Relaxed surfaces of CaLaGa3S7 (Cmm2)

Miller indices refer to the conventional cell with roughly a = 13.5 Å, b = 13.5 Å, c = 6.2 Å. A slab's termination, or an adsorbate's site, needn't be the most stable one. Unless it was free, the lattice is the bulk crystal's, which may come from another functional.

A (100) slab (4 Ca, 12 Ga, 4 La and 28 S atoms), relaxed in r2SCAN+rVV10 with the first 19 atoms held:
48
Lattice="6.1886 0 0 0 13.5918 0 0 0 29.2311" pbc="T T F"
S 4.87 0 12.627
S 1.911 1.949 12.627
Ga 5.904 2.005 12.627
La 3.169 4.652 12.627
S 1.237 6.796 12.627
La 3.169 8.94 12.627
S 1.911 11.643 12.627
Ga 5.904 11.587 12.627
S 4.738 2.888 14.386
S 4.738 10.704 14.386
S 4.261 6.796 14.549
Ca 2.961 0 14.682
Ga 0.272 6.796 14.692
S 1.495 5.035 15.471
S 1.495 8.557 15.471
Ga 0.04 3.398 15.991
Ga 0.04 10.194 15.991
S 1.495 1.761 16.511
S 1.495 11.831 16.511
S 4.327 0 8.033
Ga 0.175 0 8.431
S 1.573 1.733 8.637
S 1.573 11.858 8.637
Ga 0.429 3.257 9.699
S 1.562 5.094 9.727
S 1.562 8.497 9.727
Ga 0.429 10.335 9.699
Ca 3.082 0 10.462
Ga 0.266 6.796 10.563
S 4.747 2.886 10.798
S 4.747 10.706 10.798
S 4.288 6.796 10.89
Ca 3.05 6.796 17.159
S 4.473 0 17.486
S 4.731 4.308 17.465
S 4.731 9.284 17.465
Ga 0.516 0 17.68
La 3.198 2.258 19.027
La 3.198 11.333 19.027
S 1.826 4.859 19.174
S 1.826 8.732 19.174
Ga 5.77 4.703 19.499
Ga 5.77 8.888 19.499
S 1.515 0 19.704
S 5.095 6.796 20.342
S 5.045 3.133 20.866
Ca 2.371 6.796 20.894
S 5.045 10.459 20.866

A (100) slab (4 Ca, 12 Ga, 4 La and 28 S atoms), relaxed in r2SCAN+rVV10 with the first 16 atoms held:
48
Lattice="6.1886 0 0 0 13.5918 0 0 0 29.0972" pbc="T T F"
S 4.738 2.888 12.944
S 4.738 10.704 12.944
S 4.261 6.796 13.106
Ca 2.961 0 13.24
Ga 0.272 6.796 13.25
S 1.495 5.035 14.028
S 1.495 8.557 14.028
Ga 0.04 3.398 14.549
Ga 0.04 10.194 14.549
S 1.495 1.761 15.069
S 1.495 11.831 15.069
Ga 0.272 0 15.847
Ca 2.961 6.796 15.857
S 4.261 0 15.991
S 4.738 3.908 16.153
S 4.738 9.684 16.153
S 1.674 8.32 8.262
S 2.042 4.424 8.576
Ga 5.796 8.74 8.812
Ga 0.809 6.186 8.936
S 4.76 6.778 8.909
Ca 2.873 1.689 9.105
S 4.693 10.541 9.343
S 4.983 3.247 9.46
S 4.694 0.034 10.832
Ga 5.813 2.023 11.125
Ga 5.786 11.636 11.113
S 1.25 6.825 11.158
S 1.785 11.629 11.198
La 3.204 4.681 11.255
La 2.996 9.042 11.293
S 1.819 2.008 11.507
S 1.819 8.804 17.59
La 2.996 2.246 17.804
La 3.204 11.477 17.842
S 1.25 0.029 17.939
S 1.785 4.833 17.899
Ga 5.786 4.841 17.984
Ga 5.813 8.819 17.972
S 4.694 6.829 18.265
S 4.983 10.043 19.638
S 4.693 3.745 19.754
Ca 2.873 8.485 19.992
Ga 0.809 12.981 20.161
S 4.76 13.574 20.189
Ga 5.796 1.944 20.285
S 2.042 11.22 20.521
S 1.674 1.524 20.835

A (221) slab (6 Ca, 18 Ga, 6 La and 42 S atoms), relaxed in r2SCAN+rVV10 with the first 26 atoms held:
72
Lattice="9.5634 0 0 0.0951 15.6412 0 0 0 27.7198" pbc="T T F"
S 4.015 4.666 11.789
S 8.814 8.074 12.197
S 3.444 8.494 12.332
S 8.119 12.048 12.358
Ga 6.254 13.355 12.572
Ga 8.11 6.01 12.868
Ca 6.276 9.27 13.046
S 4.829 11.675 13.057
La 8.04 1.585 13.21
S 1.539 11.092 13.594
S 0.845 14.831 13.573
S 1.352 2.537 13.765
Ga 4.782 4.929 13.887
Ga 9.611 12.75 13.887
S 6.214 15.068 13.946
S 5.548 2.833 14.162
S 6.311 6.558 14.158
Ca 3.288 0.313 14.517
S 9.563 5.876 14.619
La 1.523 8.327 14.606
Ga 3.404 11.63 14.805
Ga 1.453 4.215 15.191
S 3.253 5.602 15.396
S 8.211 9.104 15.387
S 4.015 9.563 15.573
S 8.814 12.971 15.981
S 8.499 14.731 7.896
S 9.274 3.114 8.369
S 8.147 7.248 8.496
Ga 8.374 1.08 8.798
S 4.865 6.665 9.143
Ca 7.073 4.659 9.227
Ga 6.354 8.273 9.276
S 0.797 10.077 9.51
La 8.607 12.456 9.528
S 6.285 1.845 9.671
S 1.454 6.199 10.002
Ga 0.085 8.044 10.027
S 6.099 10.246 10.096
S 1.729 13.221 10.164
S 5.831 13.747 10.34
Ga 5.104 0.195 10.443
La 1.344 3.433 10.82
S 9.42 0.864 10.896
Ca 3.068 10.897 10.937
Ga 3.447 6.721 10.957
Ga 1.588 14.985 11.411
S 3.263 0.856 11.5
S 8.186 4.149 11.692
S 3.365 13.502 15.956
S 7.971 1.097 16.204
Ga 6.123 2.529 16.361
S 4.446 1.086 16.837
Ga 8.157 10.913 16.751
La 7.832 6.643 16.891
Ca 5.927 14.201 16.906
Ga 0.145 1.867 17.345
S 0.883 3.93 17.387
S 1.201 7.466 17.546
S 6.45 4.291 17.604
Ga 4.879 9.649 17.71
S 6.197 11.484 17.679
Ca 3.827 4.965 18.213
S 5.541 7.59 18.214
La 1.92 13.142 18.289
Ga 1.478 9.416 18.436
S 1.164 0.314 18.463
S 9.446 10.895 18.703
Ga 3.47 0.948 18.999
S 3.26 10.489 19.133
S 4.17 14.42 19.359
S 3.622 2.868 19.954

A (131) slab (6 Ca, 18 Ga, 6 La and 42 S atoms), relaxed in r2SCAN+rVV10 with the first 27 atoms held:
72
Lattice="11.3911 0 0 -4.5868 14.0839 0 0 0 26.085" pbc="T T F"
Ga 7.399 1.932 11.209
S 2.645 13.773 11.177
S 1.18 4.093 11.348
S 3.545 7.248 11.686
S 7.229 8.837 12.147
S 4.724 11.088 12.1
Ca -0.218 12.343 12.335
S 3.45 1.16 12.356
S -3.145 12.493 12.392
Ga 2.29 5.558 12.564
Ga -1.963 8.384 12.585
La 0.442 1.536 12.898
Ga 6.786 10.881 12.973
Ga 3.792 12.978 12.99
La 6.363 6.184 13.087
S 9.307 6.151 13.069
S 6.905 2.908 13.177
Ca 2.211 9.205 13.413
Ga 4.73 2.406 13.647
S 4.034 4.577 13.655
S -0.737 9.748 13.793
S 2.034 11.951 13.963
S 9.537 0.236 14.286
S 1.444 6.564 14.428
S -0.797 3.504 14.705
Ga -0.63 5.746 14.737
S 4.542 7.908 14.876
S 9.026 0.158 7.926
S 0.291 3.242 8.071
S 3.82 5.059 8.574
S 1.208 7.176 8.629
S 4.519 8.948 8.588
Ga 10.275 1.688 8.878
S 7.037 11.3 8.951
Ga 3.374 7.202 9.347
La 4.262 11.877 9.331
Ca 7.088 8.648 9.377
La 2.698 2.162 9.543
Ga 5.731 4.537 9.467
S -1.011 13.379 9.531
S 5.809 2.364 9.581
Ca -0.825 5.179 9.813
Ga 0.559 8.844 9.866
Ga -3.037 12.699 10.048
S 7.229 5.906 10.237
S 0.391 0.594 10.282
S -1.521 8.203 10.305
S 9.432 2.774 10.819
S 1.53 10.495 10.822
S 7.082 10.896 15.254
S 1.081 0.66 15.698
Ca 7.922 2.073 15.808
Ga 3.232 0.566 15.939
S 4.766 2.126 15.938
S 6.745 5.002 15.943
S -0.781 12.538 16.112
Ga 5.746 9.276 16.197
Ga 1.549 12.259 16.194
La 3.595 5.398 16.429
La -1.756 9.786 16.362
Ga 0.132 2.652 16.692
S -1.185 6.809 16.685
Ga 8.024 6.522 16.766
Ca 5.332 13.26 16.79
S 1.114 10.046 16.894
S 2.675 13.755 17.262
S 1.672 3.917 17.559
S 4.582 10.606 17.599
S 7.329 8.405 17.675
Ga 2.951 9.116 17.721
S 9.832 1.754 17.774
S 3.141 7.177 18.534

A (201) slab (6 Ca, 18 Ga, 6 La and 42 S atoms), relaxed in r2SCAN+rVV10 with the first 29 atoms held:
72
Lattice="11.3911 0 0 3.2823 10.908 0 0 0 29.4503" pbc="T T F"
Ga 9.943 7.392 12.147
S 4.691 3.487 12.375
Ca 6.943 5.161 12.361
S 9.87 5.142 12.52
S 7.768 7.969 12.52
Ga 5.326 1.46 13.136
Ga 2.933 4.679 13.136
S 13.494 10.031 13.228
S 7.525 1.996 13.469
S 4.079 6.631 13.469
Ca 1.151 0.856 14.133
S 10.639 7.909 14.255
S 4.099 0.619 14.752
S 1.774 3.747 14.752
Ga 12.384 9.206 14.944
S 7.861 5.844 15.181
S 10.029 2.586 15.641
S 5.366 8.859 15.641
Ga 7.967 1.689 15.652
La 10.869 5.408 15.677
Ga 3.913 7.143 15.652
La 8.311 8.849 15.677
S 13.23 7.64 16.371
S 11.128 10.467 16.371
Ga 6.581 4.892 16.702
S 1.329 0.988 16.93
Ca 3.58 2.662 16.916
S 6.507 2.643 17.075
S 4.406 5.47 17.075
S 7.409 5.508 7.335
Ga 8.561 4.345 8.827
Ga 6.628 6.945 8.827
S 10.719 4.518 8.851
S 7.415 8.963 8.851
S 2.367 1.76 9.019
S 13.901 10.334 9.471
Ca 4.424 3.289 9.69
S 7.378 3.093 10.192
S 5.088 6.174 10.192
Ga 0.964 0.717 10.281
S 11.331 8.423 10.755
Ga 11.267 4.125 10.982
Ga 7.197 9.6 10.982
La 8.534 0.416 11.104
La 2.857 8.053 11.104
S 5.5 0.339 11.166
S 1.909 5.169 11.166
S 11.139 2.022 11.835
S 5.146 10.084 11.835
Ga 10.996 2.292 17.633
Ga 5.364 9.869 17.633
S 10.034 7.459 17.852
S 12.292 4.126 18.083
S 7.492 10.581 18.083
Ca 12.246 9.103 18.728
S 7.196 5.349 18.869
S 9.916 1.199 19.257
S 4.006 9.15 19.257
Ga 8.948 6.652 19.624
La 7.615 2.676 19.849
La 4.757 6.521 19.849
Ca 1.038 0.771 20.18
Ga 12.045 4.916 20.234
Ga 8.178 10.118 20.234
S 13.327 6.738 20.321
S 10.293 10.82 20.321
S 9.85 4.942 20.833
S 7.57 8.008 20.833
S 5.089 3.783 20.91
Ga 3.417 2.54 21.459
S 3.397 0.352 21.643
S 1.316 3.152 21.643

A (311) slab (6 Ca, 18 Ga, 6 La and 42 S atoms), relaxed in r2SCAN+rVV10 with the first 27 atoms held:
72
Lattice="11.3911 0 0 4.7466 14.16 0 0 0 25.9804" pbc="T T F"
S 5.296 7.531 11.143
Ga 11.489 9.769 11.333
S 11.368 12.017 11.329
S 13.551 8.916 11.612
S 5.624 1.091 11.721
S 2.77 3.43 12.012
S 11.383 5.684 12.223
S 4.85 10.844 12.318
Ga 5.485 13.008 12.386
La 3 6.256 12.554
Ca 7.102 9.255 12.843
S 7.684 12.608 12.874
S 10.029 9.324 12.988
Ga 4.514 2.424 13.08
Ga 7.435 4.605 13.088
Ca 12.702 13.901 13.136
Ga 10.103 7.074 13.358
Ga 14.484 9.96 13.421
S 10.903 0.164 13.645
S 8.888 2.977 13.63
La 11.833 2.997 13.661
S 5.36 4.365 13.928
S 7.928 6.647 13.897
S 4.239 8.22 14.364
S 13.325 11.363 14.652
S 3.259 1.689 14.838
Ga 8.127 13.601 14.842
S 3.874 8.348 7.44
S 5.346 4.899 8.331
Ga 3.714 6.457 8.299
S 10.795 13.835 8.341
S 8.129 7.055 8.399
S 14.101 11.75 8.486
S 3.507 1.771 8.787
La 6.26 2.33 9.29
Ga 8.802 8.959 9.281
S 1.988 5.566 9.411
S 10.983 8.713 9.382
Ga 12.532 12.817 9.441
Ca 10.423 5.822 9.664
Ca 4.275 9.899 9.655
S 11.33 3.014 9.752
Ga 2.234 3.285 9.762
Ga 6.523 6.205 9.803
S 7.513 10.503 10.039
Ga 10.758 0.914 10.056
La 8.719 13.324 10.216
S 5.69 13.571 10.153
S 8.625 0.721 10.452
S 7.786 4.565 10.812
S 10.265 12.931 14.975
S 2.308 5.032 15.113
S 10.581 7.17 15.696
S 8.027 9.546 15.812
Ga 9.057 2.618 15.945
S 8.267 0.472 15.965
La 11.041 10.329 16.011
Ga 12.684 6.629 16.128
Ca 15.144 12.976 16.128
S 11.226 2.743 16.325
S 6.652 13.113 16.512
Ga 6.56 10.94 16.586
Ca 4.929 3.46 16.667
Ga 4.073 8.328 16.669
La 7.798 6.683 16.78
S 7.676 4.022 17.029
Ga 11.061 13.833 17.074
S 13.282 8.327 17.349
S 5.167 6.542 17.44
S 4.617 10.423 17.43
S 5.076 1.173 18.004
S 11.723 11.905 18.044

A (111) slab (4 Ca, 12 Ga, 4 La and 28 S atoms), relaxed in r2SCAN+rVV10 with the first 19 atoms held:
48
Lattice="9.5634 0 0 0.0951 11.3907 0 0 0 25.9061" pbc="T T F"
Ca 3.383 6.849 11.154
S 1.447 9.197 11.184
Ga 8.11 1.38 11.491
S 8.814 3.549 11.544
S 5.643 9.344 11.657
S 3.444 3.901 11.811
Ga 4.782 0.022 12.094
Ca 6.276 4.396 12.742
S 6.311 1.469 12.891
S 8.119 7.244 13.016
S 9.563 0.672 13.098
Ga 1.548 10.306 13.086
S 4.829 6.66 13.551
S 3.253 0.156 13.74
Ga 6.254 8.406 13.652
La 1.523 2.988 13.901
S 1.539 5.932 13.865
Ga 9.611 7.398 14.692
S 8.211 3.462 14.896
S 7.975 4.074 7.751
S 9.367 8.889 7.754
S 4.252 3.982 8.099
Ga 1.438 7.552 8.345
S 3.377 8.437 8.497
S 1.366 2.422 8.828
Ga 6.171 4.737 8.776
La 1.586 10.943 8.951
Ga 9.461 4.045 9.395
Ga 3.393 2.832 9.839
S 8.353 11.354 9.789
S 0.792 6.116 9.947
S 4.035 0.611 10.027
La 8.177 8.463 10.332
S 6.196 6.191 10.43
S 0.807 9.469 15.106
Ga 3.319 6.284 15.244
La 8.181 0.49 15.52
S 6.314 9.607 15.513
S 3.768 3.993 15.554
S 1.149 1.282 16.318
Ca 3.312 10.635 16.272
Ga 8.097 4.783 16.58
S 8.842 6.824 16.796
Ga 5.232 3.098 16.903
Ca 6.022 7.338 16.947
S 3.379 7.655 16.974
S 5.581 0.999 17.093
S 6.416 4.659 18.035

A (021) slab (6 Ca, 18 Ga, 6 La and 42 S atoms), relaxed in r2SCAN+rVV10 with the first 24 atoms held:
72
Lattice="11.3911 0 0 -3.4421 10.8586 0 0 0 28.9477" pbc="T T F"
S -1.362 7.155 12.396
S 0.717 9.995 12.396
Ca 1.151 4.948 13.026
Ca 3.58 8.266 13.026
S 1.918 2.12 13.128
S 6.507 8.389 13.128
Ga 3.993 1.247 13.154
Ga 7.967 6.676 13.154
S 4.099 5.338 13.562
Ga -0.429 8.653 13.852
S 7.941 0.144 13.988
S 10.211 3.246 13.988
S 1.329 7.366 14.438
La 10.949 0.324 14.623
S 4.486 1.53 15.332
S 7.846 6.12 15.332
S -1.588 9.502 15.513
Ga 6.661 0.903 15.614
Ga 9.101 4.236 15.614
S 7.357 2.953 16.327
S 2.084 4.633 16.284
La 5.028 4.658 16.312
S 4.163 7.472 16.284
Ga 1.963 6.902 16.552
S 1.971 4.508 7.746
S 4.247 7.618 7.746
S -1.254 6.441 8.416
S 1.43 10.108 8.416
Ga 3.156 6.029 8.878
S 7.653 2.736 9.025
Ga 0.324 5.096 9.045
Ga 3.189 9.01 9.045
Ca 4.972 1.95 9.124
Ca 7.593 5.53 9.124
S 2.346 0.91 9.484
S 7.791 8.347 9.484
S 4.868 4.775 9.714
La -0.701 8.852 9.904
S 1.874 6.967 10.602
S -0.209 3.73 10.793
S 4.33 9.931 10.793
Ga 1.088 1.838 10.962
Ga 6.525 9.266 10.962
La 8.487 2.126 11.47
S 10.824 0.415 11.776
S 5.548 2.187 11.889
Ga 5.291 4.466 11.891
S 7.541 4.909 11.889
S 0.84 1.552 17.141
S 6.723 9.589 17.141
Ca -2.298 7.522 17.508
Ca 0.084 10.776 17.508
S 6.596 0.009 17.759
Ga 0.64 3.706 17.764
S 9.933 4.568 17.759
Ga 4.609 9.129 17.764
S 0.674 7.845 18.069
Ga 11.002 0.285 18.613
S 4.642 2.631 18.681
S 6.844 5.639 18.681
La 7.712 2.693 19.02
S -2.02 9.817 19.252
Ga 3.372 3.805 19.958
S 1.214 4.097 19.968
Ga 5.341 6.495 19.958
S 4.411 8.464 19.968
S 9.71 1.231 20.094
La 1.664 7.12 20.628
Ga -0.863 8.97 20.958
S -1.06 6.844 21.282
S 1.105 9.801 21.282
S 4.149 5.302 21.444

A (331) slab (8 Ca, 24 Ga, 8 La and 56 S atoms), relaxed in r2SCAN+rVV10 with the first 37 atoms held:
96
Lattice="9.5634 0 0 0.0951 20.884 0 0 0 28.3723" pbc="T T F"
S 3.348 16.353 12.001
S 1.539 6.044 12.069
Ga 0.048 7.727 12.057
Ca 3.383 10.992 12.095
Ga 1.548 14.952 12.051
Ga 8.11 0.914 12.275
Ga 3.404 6.792 13.162
S 6.311 1.687 13.445
La 8.135 17.509 13.413
Ga 4.782 0.036 13.474
S 8.119 12.261 13.513
Ga 6.254 13.586 13.488
La 1.523 3.508 13.565
S 1.447 18.545 13.787
S 9.563 1.099 14.022
S 8.814 8.324 14.076
S 3.444 8.762 14.132
S 5.643 18.908 14.124
S 8.211 4.414 14.192
S 0.845 15.219 14.204
S 4.015 4.899 14.292
S 4.829 12.021 14.269
S 6.214 15.519 14.528
Ca 6.276 9.654 14.693
S 3.253 0.971 14.835
S 1.539 11.546 14.903
Ga 9.611 13.229 14.891
Ca 3.383 16.494 14.929
Ga 1.548 20.454 14.885
Ga 8.11 6.416 15.109
Ga 3.404 12.294 15.996
La 8.04 2.126 16.247
Ga 4.782 5.537 16.308
S 6.311 7.189 16.279
S 8.119 17.763 16.347
Ga 6.254 19.087 16.321
La 1.523 9.009 16.399
S 8.086 1.238 7.834
S 1.106 4.009 8.152
Ga 6.243 2.28 8.437
S 9.32 17.992 8.367
S 4.789 0.619 8.48
S 8.464 13.955 8.665
S 5.845 4.302 8.998
Ca 7.164 19.708 8.951
Ga 0.154 2.313 9.057
Ga 8.422 16.086 9.16
S 1.373 0.365 9.449
Ca 3.125 4.814 9.602
S 6.341 17.009 9.92
Ga 3.391 0.98 10.258
La 8.675 12.012 10.671
La 1.415 18.775 10.727
S 8.081 6.654 10.768
Ga 5.153 15.543 10.977
S 1.745 12.99 11.131
S 8.82 2.775 11.185
Ga 6.42 7.978 11.165
S 0.825 9.683 11.197
S 5.771 13.456 11.237
S 4.672 6.621 11.259
S 9.445 16.282 11.276
S 3.442 2.871 11.492
S 8.278 19.724 11.489
S 4.049 20.065 11.526
S 6.197 10.074 11.621
Ca 6.346 4.198 11.768
S 1.366 3.148 16.708
S 3.374 14.36 16.787
S 8.228 10.333 16.893
S 9.042 14.017 16.988
S 4.485 17.839 17.036
S 9.405 6.556 17.095
S 0.91 20.729 17.092
S 5.646 3.598 17.169
Ga 1.612 5.223 17.187
S 3.931 10.445 17.246
S 6.478 0.118 17.335
Ga 0.213 18.694 17.475
S 3.239 6.59 17.625
Ca 5.853 15.44 17.592
Ca 3.903 1.109 17.66
Ga 8.169 12.265 18.117
La 7.706 8.375 18.738
S 6.143 12.958 18.738
S 1.213 17.403 18.884
La 1.855 14.572 19.095
Ga 4.881 11.152 19.226
Ga 3.548 18.126 19.199
S 1 8.923 19.343
S 3.69 20.202 19.745
Ga 1.386 10.97 19.938
S 4.117 16.046 19.936
S 9.349 12.469 20.1
S 5.842 9.473 20.279
S 3.178 12.147 20.42

A (120) slab (16 Ca, 48 Ga, 16 La and 112 S atoms), relaxed in r2SCAN+rVV10 with the first 80 atoms held:
192
Lattice="12.3773 0 0 0 30.1516 0 0 0 27.7725" pbc="T T F"
S 4.261 7.354 11.72
S 10.45 7.354 11.72
Ga 0.272 7.226 11.784
Ga 6.461 7.226 11.784
Ca 2.961 22.31 11.78
Ca 9.15 22.31 11.78
La 3.169 17.173 11.973
La 9.357 17.173 11.973
S 4.738 0.191 12.102
S 10.927 0.191 12.102
S 1.911 2.185 12.147
Ga 5.904 2.16 12.096
S 8.099 2.185 12.147
Ga 12.093 2.16 12.096
Ga 0.04 13.604 12.37
Ga 6.229 13.604 12.37
Ga 0.04 28.68 12.37
Ga 6.229 28.68 12.37
S 1.911 25.024 12.593
Ga 5.904 25.049 12.643
S 8.099 25.024 12.593
Ga 12.093 25.049 12.643
S 4.738 27.018 12.638
S 10.927 27.018 12.638
La 3.169 10.036 12.767
La 9.357 10.036 12.767
Ca 2.961 4.899 12.959
Ca 9.15 4.899 12.959
S 4.261 19.855 13.02
S 10.45 19.855 13.02
Ga 0.272 19.983 12.955
Ga 6.461 19.983 12.955
S 4.738 12.402 13.549
S 10.927 12.402 13.549
S 1.495 14.807 13.596
S 7.684 14.807 13.596
S 1.495 7.325 13.707
S 7.684 7.325 13.707
S 4.87 3.063 13.886
S 11.059 3.063 13.886
S 1.237 18.139 13.886
S 7.425 18.139 13.886
S 1.495 28.954 14.065
S 7.684 28.954 14.065
S 1.495 21.472 14.176
S 7.684 21.472 14.176
S 4.738 23.876 14.224
S 10.927 23.876 14.224
Ca 2.961 1.228 14.813
Ca 9.15 1.228 14.813
Ga 0.272 16.296 14.817
Ga 6.461 16.296 14.817
S 4.261 16.424 14.753
S 10.45 16.424 14.753
La 3.169 26.242 15.006
La 9.357 26.242 15.006
S 4.738 9.261 15.135
S 10.927 9.261 15.135
Ga 5.904 11.229 15.129
Ga 12.093 11.229 15.129
S 1.911 11.255 15.18
S 8.099 11.255 15.18
Ga 0.04 7.598 15.403
Ga 6.229 7.598 15.403
Ga 0.04 22.674 15.403
Ga 6.229 22.674 15.403
S 1.911 3.942 15.626
S 8.099 3.942 15.626
Ga 5.904 3.967 15.676
Ga 12.093 3.967 15.676
S 4.738 5.936 15.671
S 10.927 5.936 15.671
La 3.169 19.106 15.8
La 9.357 19.106 15.8
Ca 2.961 13.968 15.993
Ca 9.15 13.968 15.993
Ga 0.272 29.053 15.988
Ga 6.461 29.053 15.988
S 4.261 28.925 16.053
S 10.45 28.925 16.053
S 11.188 6.108 7.9
S 7.343 11.747 7.934
S 1.618 10.727 7.963
S 11.718 14.223 7.952
S 8.039 3.746 8.282
S 5.629 6.492 8.258
S 0.714 1.147 8.403
S 5.198 21.383 8.385
S 6.201 0.9 8.512
S 11.234 21.305 8.596
Ca 1.874 13.375 8.667
S 4.032 28.14 8.703
S 10.236 28.693 8.731
La 8.67 6.571 8.991
La 3.54 8.392 9.094
Ga 5.949 29.005 9.101
Ga 12.204 29.482 9.144
Ga 6.124 4.479 9.205
Ca 9.374 13.1 9.211
S 2.164 23.455 9.235
S 8.388 23.61 9.203
Ga 6.359 23.048 9.339
S 10.85 17.815 9.397
S 4.757 17.896 9.437
Ga 0.122 22.936 9.415
Ga 11.942 4.962 9.534
Ga 12.038 15.772 9.478
Ga 5.974 19.736 9.533
La 8.882 1.19 9.606
S 8.147 15.971 9.632
Ga 12.094 19.581 9.605
La 3.157 0.784 9.743
Ga 0.349 10.776 9.8
Ga 6.689 10.923 9.81
S 1.854 16.068 9.792
Ga 6.074 16.15 9.971
S 10.57 10.798 10.185
S 4.469 10.722 10.262
Ca 3.016 26.105 10.304
Ca 9.316 26.251 10.309
S 4.61 3.313 10.431
S 10.823 3.325 10.516
S 1.307 28.398 10.512
S 1.415 5.601 10.581
S 7.608 8.856 10.565
S 7.557 28.419 10.553
S 1.346 8.988 10.833
S 4.976 24.025 10.776
S 11.153 24.084 10.771
S 7.659 19.905 10.949
S 1.461 19.868 10.958
S 7.292 5.294 11.104
S 4.761 14.781 11.075
S 1.501 12.367 11.209
S 10.908 14.905 11.325
S 7.745 12.236 11.462
S 1.557 24.042 16.311
S 4.719 21.373 16.448
S 7.689 23.911 16.563
S 1.103 0.833 16.669
S 10.95 21.498 16.697
S 1.47 16.373 16.823
S 7.649 16.411 16.815
S 7.535 27.29 16.94
S 4.964 12.194 17.001
S 11.165 12.253 16.997
S 7.603 0.526 17.191
S 1.369 7.859 17.219
S 1.419 27.422 17.208
S 4.635 2.802 17.257
S 10.798 2.814 17.342
S 7.495 7.881 17.261
Ca 3.127 10.028 17.463
Ca 9.205 10.174 17.468
S 10.657 25.556 17.51
S 4.382 25.481 17.588
Ga 12.263 20.128 17.802
La 9.346 5.343 18.03
S 8.042 20.21 17.981
Ga 0.5 25.356 17.962
Ga 6.538 25.503 17.972
S 1.958 20.308 18.141
Ga 5.753 1.165 18.238
La 2.694 4.937 18.166
Ga 12.163 16.543 18.24
Ga 5.905 16.698 18.168
S 10.946 18.383 18.336
Ga 5.849 20.507 18.295
Ga 0.171 13.23 18.434
Ga 6.311 13.343 18.357
S 4.661 18.464 18.376
S 8.353 12.824 18.537
Ga 12.313 1.648 18.568
Ga 6.015 6.797 18.628
S 2.2 12.668 18.57
Ca 3.185 23.179 18.562
Ga 12.138 7.273 18.671
La 9.729 27.886 18.678
La 2.482 29.708 18.781
S 4.047 7.586 19.042
S 10.22 8.139 19.07
Ca 8.062 22.903 19.106
S 5.045 14.973 19.176
S 0.013 5.227 19.261
S 6.903 4.98 19.37
S 11.387 14.896 19.387
S 1.85 2.381 19.49
S 11.818 29.786 19.514
S 5.529 22.055 19.821
S 1.154 24.531 19.838
S 7.806 25.552 19.81
S 5 0.019 19.873
